Relaxed crystal structures

Mo12FeSi3 (Pmmm), relaxed in r2SCAN:
{"group": "Pmmm", "cell": {"a": 4.89, "b": 4.891, "c": 9.789}, "sites": [["Mo", "2m", 0, 0.2481, 0], ["Mo", "2n", 0, 0.25, 0.5], ["Mo", "2s", 0.5, 0, 0.1256], ["Mo", "2s", 0.5, 0, 0.375], ["Mo", "4x", 0.249, 0.5, 0.2504], ["Fe", "1f", 0.5, 0.5, 0], ["Si", "1h", 0.5, 0.5, 0.5], ["Si", "2q", 0, 0, 0.2494]]}

Mo4SiB4 (P-4m2), relaxed in r2SCAN:
{"group": "P-4m2", "cell": {"a": 3.117, "c": 9.698}, "sites": [["Si", "1a", 0, 0, 0], ["Mo", "2f", 0.5, 0.5, 0.1559], ["Mo", "2g", 0, 0.5, 0.4091], ["B", "2e", 0, 0, 0.2313], ["B", "2g", 0, 0.5, 0.6667]]}

Mo4SiB4 (C2), no spin, relaxed in r2SCAN:
{"group": "C2", "cell": {"a": 4.399, "b": 4.419, "c": 9.713, "beta": 91.51}, "sites": [["Mo", "4c", 0.0186, 0, 0.8443], ["Mo", "4c", 0.2442, 0.7498, 0.409], ["Si", "2a", 0, 0.5005, 0], ["B", "4c", 0.0151, 0.4996, 0.7679], ["B", "4c", 0.2399, 0.25, 0.3336]]}

Mo2SiB2 (I-4m2), relaxed in r2SCAN:
{"group": "I-4m2", "cell": {"a": 3.138, "c": 21.692}, "sites": [["Mo", "4e", 0, 0, 0.3404], ["Mo", "4f", 0, 0.5, 0.9571], ["Si", "4e", 0, 0, 0.2206], ["B", "4e", 0, 0, 0.1178], ["B", "4f", 0, 0.5, 0.0729]]}

Mo3SiB2 (I-4m2), no spin, relaxed in r2SCAN:
{"group": "I-4m2", "cell": {"a": 3.124, "c": 28.248}, "sites": [["Mo", "4e", 0, 0, 0.3813], ["Mo", "4e", 0, 0, 0.1807], ["Mo", "4f", 0, 0.5, 0.9682], ["Si", "4e", 0, 0, 0.2749], ["B", "4e", 0, 0, 0.0928], ["B", "4f", 0, 0.5, 0.057]]}

Mo19Si5B16 (P-4m2), relaxed in r2SCAN:
{"group": "P-4m2", "cell": {"a": 3.125, "c": 44.706}, "sites": [["Si", "1a", 0, 0, 0], ["Mo", "2f", 0.5, 0.5, 0.0338], ["B", "2e", 0, 0, 0.0501], ["B", "2g", 0, 0.5, 0.9276], ["Mo", "2g", 0, 0.5, 0.0885], ["Mo", "2g", 0, 0.5, 0.8717], ["B", "2g", 0, 0.5, 0.1443], ["B", "2e", 0, 0, 0.1672], ["Mo", "2f", 0.5, 0.5, 0.1829], ["Mo", "2e", 0, 0, 0.223], ["B", "2f", 0.5, 0.5, 0.239], ["B", "2g", 0, 0.5, 0.2618], ["Mo", "2g", 0, 0.5, 0.7225], ["Mo", "2g", 0, 0.5, 0.3178], ["B", "2g", 0, 0.5, 0.6664], ["B", "2f", 0.5, 0.5, 0.3562], ["Mo", "2e", 0, 0, 0.3726], ["Mo", "2f", 0.5, 0.5, 0.412], ["Si", "2e", 0, 0, 0.4397], ["Si", "2f", 0.5, 0.5, 0.4706], ["Mo", "1d", 0, 0, 0.5]]}

W2Mo3Si3 (I4/m), relaxed in r2SCAN:
{"group": "I4/m", "cell": {"a": 9.643, "c": 4.895}, "sites": [["Mo", "4d", 0, 0.5, 0.25], ["Mo", "8h", 0.0783, 0.2236, 0], ["W", "8h", 0.5752, 0.2766, 0], ["Si", "4e", 0, 0, 0.2493], ["Si", "8h", 0.166, 0.6681, 0]]}

Mo4SiB2 (Cmmm), relaxed in r2SCAN:
{"group": "Cmmm", "cell": {"a": 3.072, "b": 17.616, "c": 3.12}, "sites": [["Si", "2a", 0, 0, 0], ["Mo", "4j", 0, 0.4178, 0.5], ["Mo", "4i", 0, 0.1791, 0], ["B", "4j", 0, 0.279, 0.5]]}

Mo19Si5B16 (P-4m2), relaxed in r2SCAN:
{"group": "P-4m2", "cell": {"a": 3.13, "c": 89.105}, "sites": [["Mo", "2g", 0, 0.5, 0.9899], ["B", "2g", 0, 0.5, 0.018], ["B", "2e", 0, 0, 0.0295], ["Mo", "2f", 0.5, 0.5, 0.0374], ["Mo", "2e", 0, 0, 0.0575], ["B", "2f", 0.5, 0.5, 0.0654], ["B", "2g", 0, 0.5, 0.0769], ["Mo", "2g", 0, 0.5, 0.9152], ["Mo", "2g", 0, 0.5, 0.105], ["B", "2g", 0, 0.5, 0.8872], ["B", "2f", 0.5, 0.5, 0.1244], ["Mo", "2e", 0, 0, 0.1323], ["Mo", "2f", 0.5, 0.5, 0.1524], ["B", "2e", 0, 0, 0.1603], ["B", "2g", 0, 0.5, 0.8282], ["Mo", "2g", 0, 0.5, 0.1797], ["Mo", "2g", 0, 0.5, 0.8001], ["B", "2g", 0, 0.5, 0.2077], ["B", "2e", 0, 0, 0.2193], ["Mo", "2f", 0.5, 0.5, 0.2271], ["Mo", "2e", 0, 0, 0.2473], ["B", "2f", 0.5, 0.5, 0.2552], ["B", "2g", 0, 0.5, 0.2667], ["Mo", "2g", 0, 0.5, 0.7254], ["Mo", "2g", 0, 0.5, 0.2947], ["B", "2g", 0, 0.5, 0.6973], ["B", "2f", 0.5, 0.5, 0.3142], ["Mo", "2e", 0, 0, 0.322], ["Mo", "2f", 0.5, 0.5, 0.3422], ["B", "2e", 0, 0, 0.3501], ["B", "2g", 0, 0.5, 0.6386], ["Mo", "2g", 0, 0.5, 0.3696], ["Mo", "2g", 0, 0.5, 0.6106], ["Si", "2g", 0, 0.5, 0.4032], ["Si", "2g", 0, 0.5, 0.5812], ["Mo", "2g", 0, 0.5, 0.4336], ["Si", "2g", 0, 0.5, 0.5519], ["Si", "2g", 0, 0.5, 0.4632], ["Mo", "2g", 0, 0.5, 0.5221], ["Si", "2g", 0, 0.5, 0.4925]]}

Mo19Si5B16 (Pmm2), relaxed in r2SCAN:
{"group": "Pmm2", "cell": {"a": 3.126, "b": 3.124, "c": 44.693}, "sites": [["Si", "1a", 0, 0, 0], ["Mo", "1d", 0.5, 0.5, 0.036], ["B", "1a", 0, 0, 0.0516], ["B", "1c", 0.5, 0, 0.0741], ["Mo", "1b", 0, 0.5, 0.0905], ["Mo", "1c", 0.5, 0, 0.1302], ["B", "1b", 0, 0.5, 0.1461], ["B", "1a", 0, 0, 0.1691], ["Mo", "1d", 0.5, 0.5, 0.1847], ["Mo", "1a", 0, 0, 0.2251], ["B", "1d", 0.5, 0.5, 0.2407], ["B", "1b", 0, 0.5, 0.2637], ["Mo", "1c", 0.5, 0, 0.2795], ["Mo", "1b", 0, 0.5, 0.3197], ["B", "1c", 0.5, 0, 0.3354], ["B", "1d", 0.5, 0.5, 0.3584], ["Mo", "1a", 0, 0, 0.3741], ["Mo", "1d", 0.5, 0.5, 0.4144], ["B", "1a", 0, 0, 0.4301], ["B", "1c", 0.5, 0, 0.4531], ["Mo", "1b", 0, 0.5, 0.4688], ["Mo", "1c", 0.5, 0, 0.5091], ["B", "1b", 0, 0.5, 0.5248], ["B", "1a", 0, 0, 0.5477], ["Mo", "1d", 0.5, 0.5, 0.5635], ["Mo", "1a", 0, 0, 0.6037], ["B", "1d", 0.5, 0.5, 0.6195], ["B", "1b", 0, 0.5, 0.6424], ["Mo", "1c", 0.5, 0, 0.6582], ["Mo", "1b", 0, 0.5, 0.6984], ["B", "1c", 0.5, 0, 0.7143], ["B", "1d", 0.5, 0.5, 0.7368], ["Mo", "1a", 0, 0, 0.7532], ["Mo", "1d", 0.5, 0.5, 0.7925], ["Si", "1a", 0, 0, 0.8204], ["Si", "1d", 0.5, 0.5, 0.8512], ["Mo", "1a", 0, 0, 0.8806], ["Si", "1d", 0.5, 0.5, 0.9102], ["Si", "1a", 0, 0, 0.9402], ["Mo", "1d", 0.5, 0.5, 0.9692]]}

Mo3SiB2 (I-4m2), relaxed in r2SCAN:
{"group": "I-4m2", "cell": {"a": 3.124, "c": 28.25}, "sites": [["Mo", "4e", 0, 0, 0.3813], ["Mo", "4e", 0, 0, 0.1807], ["Mo", "4f", 0, 0.5, 0.9682], ["Si", "4e", 0, 0, 0.2749], ["B", "4e", 0, 0, 0.0928], ["B", "4f", 0, 0.5, 0.057]]}
